Relaxed structures: Na2SnF6

In Na2SnF6, one F atom in 36 was replaced by O or Cl. All runs used one cell of 54 atoms, in which the atoms and the lattice relaxed.

Na2SnF6 (P-31m), relaxed in r2SCAN+D3(BJ)-ATM:
{"group": "P-31m", "cell": {"a": 5.405, "c": 4.731}, "sites": [["F", "6k", 0, 0.3, 0.7389], ["Na", "2c", "1/3", "2/3", 0], ["Sn", "1b", 0, 0, 0.5]]}

Na2SnF6 (P-31m), relaxed in HISS:
{"group": "P-31m", "cell": {"a": 5.463, "c": 4.76}, "sites": [["F", "6k", 0, 0.2944, 0.7369], ["Na", "2c", "1/3", "2/3", 0], ["Sn", "1b", 0, 0, 0.5]]}

O substituting for F in Na2SnF6 (P-31m), 1 in 36, spin-polarized, relaxed in HSE06:
54
Lattice="8.2513 4.7609 -0.0145 8.2513 -4.7609 -0.0145 -5.484 0 -9.5496" pbc="T T T"
Na 2.77 -1.593 -9.542
Na 2.77 1.593 -9.542
F 1.912 -3.353 -8.292
F -0.788 -1.406 -8.311
F 4.713 -1.401 -8.315
O -3.863 0 -8.339
F 1.638 0 -8.293
F 7.136 0 -8.313
F -0.788 1.406 -8.311
F 4.713 1.401 -8.315
F 1.912 3.353 -8.292
Sn 0.008 0 -7.174
Sn 5.517 0 -7.179
Sn 10.993 0 -7.176
F -1.64 0 -6.072
F 3.557 -3.359 -6.014
F 0.807 -1.396 -6.026
F 6.323 -1.404 -6.044
F 3.894 0 -6.047
F 9.38 0 -6.037
F 0.807 1.396 -6.026
F 6.323 1.404 -6.044
F 3.557 3.359 -6.014
Na 5.504 -3.172 -4.789
Na 2.758 -1.583 -4.783
Na 8.257 -1.589 -4.793
Na 2.758 1.583 -4.783
Na 8.257 1.589 -4.793
Na 5.504 3.172 -4.789
F 12.624 0 -3.552
F 7.446 -3.36 -3.54
F 4.705 -1.402 -3.535
F 10.19 -1.409 -3.535
F 1.627 0 -3.512
F 7.138 0 -3.535
F 4.705 1.402 -3.535
F 10.19 1.409 -3.535
F 7.446 3.36 -3.54
Sn 0.001 0 -2.389
Sn 5.519 0 -2.403
Sn 11.006 0 -2.416
F 9.058 -3.369 -1.252
F 6.325 -1.404 -1.268
F 11.833 -1.398 -1.29
F 3.896 0 -1.277
F 9.398 0 -1.267
F 14.882 0 -1.29
F 6.325 1.404 -1.268
F 11.833 1.398 -1.29
F 9.058 3.369 -1.252
Na 2.787 -1.619 -0.047
Na 13.757 -1.582 -0.027
Na 2.787 1.619 -0.047
Na 13.757 1.582 -0.027

O substituting for F in Na2SnF6 (P-31m), 1 in 36, spin-polarized, relaxed in PBEsol:
54
Lattice="8.2645 4.77 -0.0136 8.2645 -4.77 -0.0136 -5.4937 0 -9.4797" pbc="T T T"
Na 2.773 -1.596 -9.465
Na 2.773 1.596 -9.465
F -0.794 -1.418 -8.258
F 4.716 -1.412 -8.26
O -3.872 0 -8.303
F 7.159 0 -8.259
F -0.794 1.418 -8.258
F 4.716 1.412 -8.26
F 1.902 -3.347 -8.238
F 1.65 0 -8.236
F 1.902 3.347 -8.238
Sn 0.005 0 -7.121
Sn 5.527 0 -7.125
Sn 11.013 0 -7.131
F 3.572 -3.356 -5.968
F 0.809 -1.405 -5.97
F 6.339 -1.415 -5.99
F -1.662 0 -6.027
F 3.891 0 -5.994
F 9.393 0 -5.985
F 0.809 1.405 -5.97
F 6.339 1.415 -5.99
F 3.572 3.356 -5.968
Na 5.513 -3.178 -4.754
Na 8.272 -1.59 -4.76
Na 8.272 1.59 -4.76
Na 5.513 3.178 -4.754
Na 2.763 -1.587 -4.749
Na 2.763 1.587 -4.749
F 7.457 -3.357 -3.519
F 4.708 -1.413 -3.516
F 10.2 -1.422 -3.515
F 1.643 0 -3.487
F 7.161 0 -3.517
F 12.652 0 -3.533
F 4.708 1.413 -3.516
F 10.2 1.422 -3.515
F 7.457 3.357 -3.519
Sn 0.001 0 -2.369
Sn 5.529 0 -2.384
Sn 11.022 0 -2.398
F 6.342 -1.415 -1.25
F 11.856 -1.409 -1.272
F 3.895 0 -1.257
F 14.893 0 -1.274
F 6.342 1.415 -1.25
F 11.856 1.409 -1.272
F 9.076 -3.371 -1.223
F 9.401 0 -1.248
F 9.076 3.371 -1.223
Na 2.791 -1.621 -0.042
Na 13.777 -1.585 -0.029
Na 2.791 1.621 -0.042
Na 13.777 1.585 -0.029

O substituting for F in Na2SnF6 (P-31m), 1 in 36, spin-polarized, relaxed in r2SCAN:
54
Lattice="8.1645 4.7122 -0.0142 8.1645 -4.7122 -0.0142 -5.4266 0 -9.471" pbc="T T T"
Na 2.741 -1.576 -9.461
Na 2.741 1.576 -9.461
F -0.788 -1.41 -8.252
F 4.656 -1.404 -8.256
O -3.801 0 -8.274
F 7.084 0 -8.253
F -0.788 1.41 -8.252
F 4.656 1.404 -8.256
F 1.881 -3.3 -8.229
F 1.641 0 -8.231
F 1.881 3.3 -8.229
Sn 0.006 0 -7.116
Sn 5.461 0 -7.12
Sn 10.876 0 -7.116
F 3.526 -3.306 -5.953
F 0.805 -1.397 -5.965
F 6.267 -1.407 -5.987
F -1.651 0 -6.022
F 3.834 0 -5.99
F 9.26 0 -5.98
F 0.805 1.397 -5.965
F 6.267 1.407 -5.987
F 3.526 3.306 -5.953
Na 5.447 -3.14 -4.752
Na 8.17 -1.572 -4.754
Na 8.17 1.572 -4.754
Na 5.447 3.14 -4.752
Na 2.728 -1.565 -4.742
Na 2.728 1.565 -4.742
F 7.359 -3.308 -3.518
F 4.647 -1.405 -3.514
F 10.07 -1.414 -3.513
F 1.632 0 -3.487
F 7.085 0 -3.514
F 12.51 0 -3.535
F 4.647 1.405 -3.514
F 10.07 1.414 -3.513
F 7.359 3.308 -3.518
Sn 0.001 0 -2.368
Sn 5.462 0 -2.383
Sn 10.889 0 -2.399
F 11.721 -1.4 -1.276
F 3.836 0 -1.258
F 14.703 0 -1.272
F 11.721 1.4 -1.276
F 8.972 -3.32 -1.228
F 6.27 -1.407 -1.249
F 9.279 0 -1.248
F 6.27 1.407 -1.249
F 8.972 3.32 -1.228
Na 2.759 -1.605 -0.047
Na 13.611 -1.565 -0.029
Na 2.759 1.605 -0.047
Na 13.611 1.565 -0.029

O substituting for F in Na2SnF6 (P-31m), 1 in 36, spin-polarized, relaxed in r2SCAN+D3(BJ)-ATM:
54
Lattice="8.1258 4.6898 -0.0144 8.1258 -4.6898 -0.0144 -5.4006 0 -9.4514" pbc="T T T"
Na 2.728 -1.568 -9.442
Na 2.728 1.568 -9.442
O -3.776 0 -8.256
F 1.869 -3.278 -8.213
F -0.787 -1.409 -8.236
F 4.632 -1.403 -8.24
F 1.64 0 -8.215
F 7.057 0 -8.237
F -0.787 1.409 -8.236
F 4.632 1.403 -8.24
F 1.869 3.278 -8.213
Sn 0.006 0 -7.102
Sn 5.435 0 -7.105
Sn 10.825 0 -7.101
F 0.804 -1.395 -5.952
F 6.241 -1.407 -5.974
F -1.651 0 -6.012
F 3.809 0 -5.978
F 9.209 0 -5.966
F 0.804 1.395 -5.952
F 6.241 1.407 -5.974
F 3.512 -3.284 -5.94
F 3.512 3.284 -5.94
Na 5.421 -3.126 -4.743
Na 2.715 -1.557 -4.732
Na 8.131 -1.565 -4.744
Na 2.715 1.557 -4.732
Na 8.131 1.565 -4.744
Na 5.421 3.126 -4.743
F 7.321 -3.287 -3.511
F 4.621 -1.404 -3.508
F 10.019 -1.414 -3.506
F 1.631 0 -3.48
F 7.058 0 -3.507
F 12.456 0 -3.529
F 4.621 1.404 -3.508
F 10.019 1.414 -3.506
F 7.321 3.287 -3.511
Sn 0.001 0 -2.363
Sn 5.436 0 -2.378
Sn 10.837 0 -2.395
F 11.67 -1.398 -1.274
F 3.812 0 -1.255
F 14.627 0 -1.269
F 11.67 1.398 -1.274
F 8.933 -3.298 -1.224
F 6.244 -1.406 -1.246
F 9.229 0 -1.244
F 6.244 1.406 -1.246
F 8.933 3.298 -1.224
Na 2.747 -1.598 -0.048
Na 13.547 -1.558 -0.03
Na 2.747 1.598 -0.048
Na 13.547 1.558 -0.03

O substituting for F in Na2SnF6 (P-31m), 1 in 36, spin-polarized, relaxed in HISS:
54
Lattice="8.2106 4.7372 -0.0144 8.2106 -4.7372 -0.0144 -5.4571 0 -9.5187" pbc="T T T"
Na 2.756 -1.584 -9.512
Na 2.756 1.584 -9.512
F 1.907 -3.341 -8.264
F -0.783 -1.396 -8.282
F 4.691 -1.392 -8.287
O -3.843 0 -8.305
F 1.626 0 -8.265
F 7.098 0 -8.284
F -0.783 1.396 -8.282
F 4.691 1.392 -8.287
F 1.907 3.341 -8.264
Sn 0.008 0 -7.15
Sn 5.489 0 -7.155
Sn 10.939 0 -7.151
F -1.627 0 -6.053
F 3.537 -3.343 -5.998
F 0.802 -1.387 -6.008
F 6.29 -1.394 -6.026
F 3.878 0 -6.029
F 9.337 0 -6.019
F 0.802 1.387 -6.008
F 6.29 1.394 -6.026
F 3.537 3.343 -5.998
Na 5.477 -3.156 -4.773
Na 2.744 -1.575 -4.766
Na 8.216 -1.581 -4.777
Na 2.744 1.575 -4.766
Na 8.216 1.581 -4.777
Na 5.477 3.156 -4.773
F 7.41 -3.345 -3.527
F 4.683 -1.392 -3.522
F 10.142 -1.399 -3.522
F 1.615 0 -3.501
F 7.099 0 -3.522
F 12.557 0 -3.539
F 4.683 1.392 -3.522
F 10.142 1.399 -3.522
F 7.41 3.345 -3.527
Sn 0.001 0 -2.382
Sn 5.491 0 -2.395
Sn 10.951 0 -2.407
F 9.012 -3.353 -1.252
F 6.292 -1.394 -1.265
F 11.772 -1.389 -1.286
F 3.88 0 -1.274
F 9.353 0 -1.264
F 14.812 0 -1.286
F 6.292 1.394 -1.265
F 11.772 1.389 -1.286
F 9.012 3.353 -1.252
Na 2.773 -1.61 -0.046
Na 13.689 -1.574 -0.026
Na 2.773 1.61 -0.046
Na 13.689 1.574 -0.026

Cl substituting for F in Na2SnF6 (P-31m), 1 in 36, relaxed in HSE06:
54
Lattice="8.3359 4.7724 -0.074 8.3359 -4.7724 -0.074 -5.4719 0 -9.5678" pbc="T T T"
Na 0.108 -3.193 -9.615
Na 2.871 -1.609 -9.6
Na 2.871 1.609 -9.6
Na 0.108 3.193 -9.615
F -0.692 -1.404 -8.372
F 4.844 -1.4 -8.439
F 7.254 0 -8.415
F -0.692 1.404 -8.372
F 4.844 1.4 -8.439
F 1.944 -3.373 -8.304
F 1.73 0 -8.349
F 1.944 3.373 -8.304
Cl -3.564 0 -8.12
Sn 5.628 0 -7.283
Sn 0.097 0 -7.222
Sn 11.011 0 -7.183
F 0.902 -1.403 -6.078
F 6.414 -1.409 -6.138
F 4.002 0 -6.149
F 9.364 0 -6.115
F 0.902 1.403 -6.078
F 6.414 1.409 -6.138
F -1.464 0 -6.007
F 3.44 -3.355 -5.949
F 3.44 3.355 -5.949
Na 5.561 -3.186 -4.915
Na 8.341 -1.631 -4.864
Na 8.341 1.631 -4.864
Na 5.561 3.186 -4.915
Na 2.802 -1.547 -4.79
Na 2.802 1.547 -4.79
F 12.739 0 -3.723
F 7.506 -3.37 -3.6
F 4.797 -1.398 -3.608
F 10.292 -1.428 -3.606
F 7.239 0 -3.602
F 4.797 1.398 -3.608
F 10.292 1.428 -3.606
F 7.506 3.37 -3.6
F 1.622 0 -3.523
Sn 5.621 0 -2.474
Sn 11.147 0 -2.55
Sn -0.012 0 -2.401
F 9.144 -3.361 -1.354
F 12.044 -1.377 -1.45
F 3.976 0 -1.37
F 15.063 0 -1.386
F 12.044 1.377 -1.45
F 9.144 3.361 -1.354
F 6.41 -1.403 -1.326
F 9.584 0 -1.336
F 6.41 1.403 -1.326
Na 2.882 -1.713 -0.263
Na 2.882 1.713 -0.263

Cl substituting for F in Na2SnF6 (P-31m), 1 in 36, relaxed in PBEsol:
54
Lattice="8.3407 4.7772 -0.0734 8.3407 -4.7772 -0.0734 -5.4751 0 -9.5011" pbc="T T T"
Na 0.107 -3.194 -9.544
Na 2.874 -1.609 -9.532
Na 2.874 1.609 -9.532
Na 0.107 3.194 -9.544
F 4.846 -1.416 -8.387
F 7.272 0 -8.363
F 4.846 1.416 -8.387
F 1.951 -3.366 -8.258
F -0.712 -1.413 -8.319
F 1.735 0 -8.301
F -0.712 1.413 -8.319
F 1.951 3.366 -8.258
Cl -3.53 0 -8.042
Sn 0.091 0 -7.173
Sn 5.631 0 -7.233
Sn 11.027 0 -7.134
F 6.425 -1.42 -6.09
F 3.988 0 -6.104
F 9.363 0 -6.073
F 6.425 1.42 -6.09
F 0.905 -1.415 -6.034
F 0.905 1.415 -6.034
F 3.449 -3.347 -5.898
F -1.474 0 -5.949
F 3.449 3.347 -5.898
Na 5.563 -3.189 -4.884
Na 5.563 3.189 -4.884
Na 8.347 -1.632 -4.834
Na 2.801 -1.546 -4.755
Na 2.801 1.546 -4.755
Na 8.347 1.632 -4.834
F 12.756 0 -3.71
F 7.503 -3.363 -3.58
F 4.795 -1.409 -3.592
F 10.288 -1.441 -3.585
F 7.258 0 -3.583
F 4.795 1.409 -3.592
F 10.288 1.441 -3.585
F 7.503 3.363 -3.58
F 1.628 0 -3.504
Sn 5.625 0 -2.458
Sn 11.153 0 -2.535
Sn -0.017 0 -2.381
F 12.062 -1.385 -1.437
F 3.967 0 -1.356
F 15.054 0 -1.367
F 12.062 1.385 -1.437
F 9.151 -3.359 -1.329
F 6.418 -1.413 -1.307
F 9.58 0 -1.316
F 6.418 1.413 -1.307
F 9.151 3.359 -1.329
Na 2.881 -1.712 -0.268
Na 2.881 1.712 -0.268
